Relaxed crystal structures

Y4C4I3Br (Cm), relaxed in r2SCAN+rVV10:
{"group": "Cm", "cell": {"a": 7.17, "b": 3.865, "c": 20.633, "beta": 94.02}, "sites": [["Y", "2a", 0, 0, 0], ["Y", "2a", 0.0055, 0, 0.5104], ["Y", "2a", 0.289, 0, 0.1358], ["Y", "2a", 0.2955, 0, 0.6465], ["C", "2a", 0.5685, 0, 0.0843], ["C", "2a", 0.5749, 0, 0.5953], ["C", "2a", 0.7205, 0, 0.0515], ["C", "2a", 0.726, 0, 0.5617], ["I", "2a", 0.3173, 0, 0.8979], ["I", "2a", 0.3234, 0, 0.4082], ["I", "2a", 0.9716, 0, 0.238], ["Br", "2a", 0.9694, 0, 0.7359]]}

YC2 (I4/mmm), relaxed in r2SCAN+rVV10:
{"group": "I4/mmm", "cell": {"a": 3.661, "c": 6.178}, "sites": [["Y", "2a", 0, 0, 0], ["C", "4e", 0, 0, 0.3953]]}

Y3C4Cl2 (C2/m), relaxed in r2SCAN+rVV10:
{"group": "C2/m", "cell": {"a": 6.887, "b": 3.705, "c": 12.559, "beta": 93.67}, "sites": [["Y", "2a", 0, 0, 0], ["Y", "4i", 0.7867, 0, 0.2481], ["C", "4i", 0.3111, 0, 0.1015], ["C", "4i", 0.475, 0, 0.1604], ["Cl", "4i", 0.1423, 0, 0.3826]]}

YThCCl2 (P3m1), relaxed in r2SCAN+rVV10:
{"group": "P3m1", "cell": {"a": 3.757, "c": 9.382}, "sites": [["C", "1a", 0, 0, 0], ["Th", "1b", "1/3", "2/3", 0.146], ["Cl", "1c", "2/3", "1/3", 0.3536], ["Y", "1c", "2/3", "1/3", 0.8513], ["Cl", "1b", "1/3", "2/3", 0.6686]]}

YCCl (C2/m), relaxed in PBE:
{"group": "C2/m", "cell": {"a": 6.883, "b": 3.741, "c": 10.332, "beta": 95.31}, "sites": [["Y", "4i", 0.1439, 0, 0.1447], ["C", "4i", 0.4267, 0, 0.0379], ["Cl", "4i", 0.8211, 0, 0.3104]]}

Y3ThC4Cl4 (Cm), relaxed in r2SCAN+rVV10:
{"group": "Cm", "cell": {"a": 6.96, "b": 3.732, "c": 18.783, "beta": 95.14}, "sites": [["Y", "2a", 0.145, 0, 0.0785], ["Y", "2a", 0.8535, 0, 0.922], ["Y", "2a", 0.8474, 0, 0.4149], ["Th", "2a", 0.1376, 0, 0.5761], ["C", "2a", 0.4254, 0, 0.0202], ["C", "2a", 0.5726, 0, 0.9796], ["C", "2a", 0.4175, 0, 0.5136], ["C", "2a", 0.5622, 0, 0.4703], ["Cl", "2a", 0.8213, 0, 0.1679], ["Cl", "2a", 0.1773, 0, 0.8314], ["Cl", "2a", 0.1699, 0, 0.3242], ["Cl", "2a", 0.8267, 0, 0.6764]]}

LuY3C4Cl4 (Cm), relaxed in r2SCAN+rVV10:
{"group": "Cm", "cell": {"a": 6.805, "b": 3.686, "c": 18.651, "beta": 95.54}, "sites": [["Y", "2a", 0.143, 0, 0.0804], ["Y", "2a", 0.856, 0, 0.9194], ["Y", "2a", 0.859, 0, 0.4233], ["Lu", "2a", 0.1488, 0, 0.5793], ["C", "2a", 0.4261, 0, 0.0209], ["C", "2a", 0.5729, 0, 0.9788], ["C", "2a", 0.4291, 0, 0.5248], ["C", "2a", 0.5782, 0, 0.4833], ["Cl", "2a", 0.824, 0, 0.1723], ["Cl", "2a", 0.175, 0, 0.8274], ["Cl", "2a", 0.1793, 0, 0.3314], ["Cl", "2a", 0.82, 0, 0.6684]]}
